Relaxed structures: P4/mmm TaRu(101) on Fm-3m TaN(100)

2 cells of TaRu(101) on 3 of TaN(100), with [010] along [011]; the film is strained by +2.4% and +2.0% in the plane and −2.3% along its normal. The learned potential PET-MAD placed the film on the substrate, for up to three pairs of terminations. DFT then relaxed up to 6 Å on each side of the interface, with the rest of the substrate held and the rest of the film rigid, and the same atoms of each slab alone.

The interface (18 N, 12 Ru and 30 Ta atoms), relaxed in r2SCAN+rVV10:
60
Lattice="3.1032 0 0 0 9.3095 0 0 0 38.4" pbc="T T F"
N 2.826 3.003 6.785
N 2.826 6.106 6.785
N 2.826 9.209 6.785
Ta 1.272 1.448 7.147
Ta 1.272 4.551 7.147
Ta 1.272 7.654 7.147
Ta 2.865 3.025 9.072
Ta 2.865 6.128 9.072
Ta 2.865 9.231 9.072
N 1.314 1.476 9.323
N 1.314 4.58 9.323
N 1.314 7.683 9.323
N 2.802 3.011 11.327
N 2.802 6.114 11.327
N 2.802 9.217 11.327
Ta 1.259 1.462 11.538
Ta 1.259 4.565 11.538
Ta 1.259 7.668 11.538
Ta 3.098 0.093 13.526
Ta 3.074 3.32 13.5
Ta 3.087 6.365 13.541
N 1.526 1.701 13.641
N 1.519 4.831 13.874
N 1.533 7.874 13.882
N 2.991 0.074 15.761
Ta 1.406 1.613 15.76
N 3.021 3.198 15.754
N 3.043 6.312 15.838
Ta 1.498 4.743 16.136
Ta 1.448 7.851 16.151
N 1.552 1.695 17.8
Ta 0.01 0.185 18.045
Ta 0.007 3.222 18.035
N 1.549 4.776 18.362
N 1.556 7.916 18.351
Ta 3.087 6.342 18.453
Ta 1.56 4.164 20.405
Ta 1.562 8.486 20.401
Ru 0.015 1.718 20.585
Ru 0.01 6.311 21.024
Ta 1.564 1.639 22.551
Ru 0.013 8.785 22.709
Ru 0.011 3.936 22.834
Ta 1.563 6.368 23.06
Ru 0.011 1.489 24.968
Ta 1.562 3.676 24.968
Ta 1.562 8.429 24.95
Ru 0.009 5.87 25.184
Ta 1.562 1.331 27.214
Ru 0.011 3.658 27.214
Ta 1.562 5.986 27.214
Ru 0.011 8.313 27.214
Ru 0.008 1.268 29.422
Ru 0.008 5.923 29.422
Ta 1.561 3.603 29.469
Ta 1.561 8.257 29.469
Ru 0.013 3.587 31.46
Ru 0.013 8.242 31.46
Ta 1.564 1.272 31.627
Ta 1.564 5.927 31.627

The strained slab of P4/mmm TaRu(101) alone (12 Ru and 12 Ta atoms), relaxed in r2SCAN+rVV10:
24
Lattice="3.1032 0 0 0 9.3095 0 0 0 25.6" pbc="T T F"
Ta 1.323 4.013 7.255
Ta 1.323 8.668 7.255
Ru 2.875 1.676 7.45
Ru 2.875 6.33 7.45
Ta 1.323 1.683 9.447
Ru 2.875 4.017 9.439
Ta 1.323 6.338 9.447
Ru 2.875 8.671 9.439
Ru 2.875 1.684 11.575
Ru 2.875 6.339 11.574
Ta 1.323 3.959 11.748
Ta 1.323 8.614 11.748
Ta 1.323 1.152 13.898
Ru 2.875 3.48 13.898
Ta 1.323 5.807 13.898
Ru 2.875 8.134 13.898
Ru 2.872 1.09 16.107
Ru 2.872 5.745 16.107
Ta 1.322 3.424 16.154
Ta 1.322 8.079 16.154
Ru 2.877 3.409 18.145
Ru 2.877 8.064 18.145
Ta 1.325 1.094 18.312
Ta 1.325 5.748 18.312
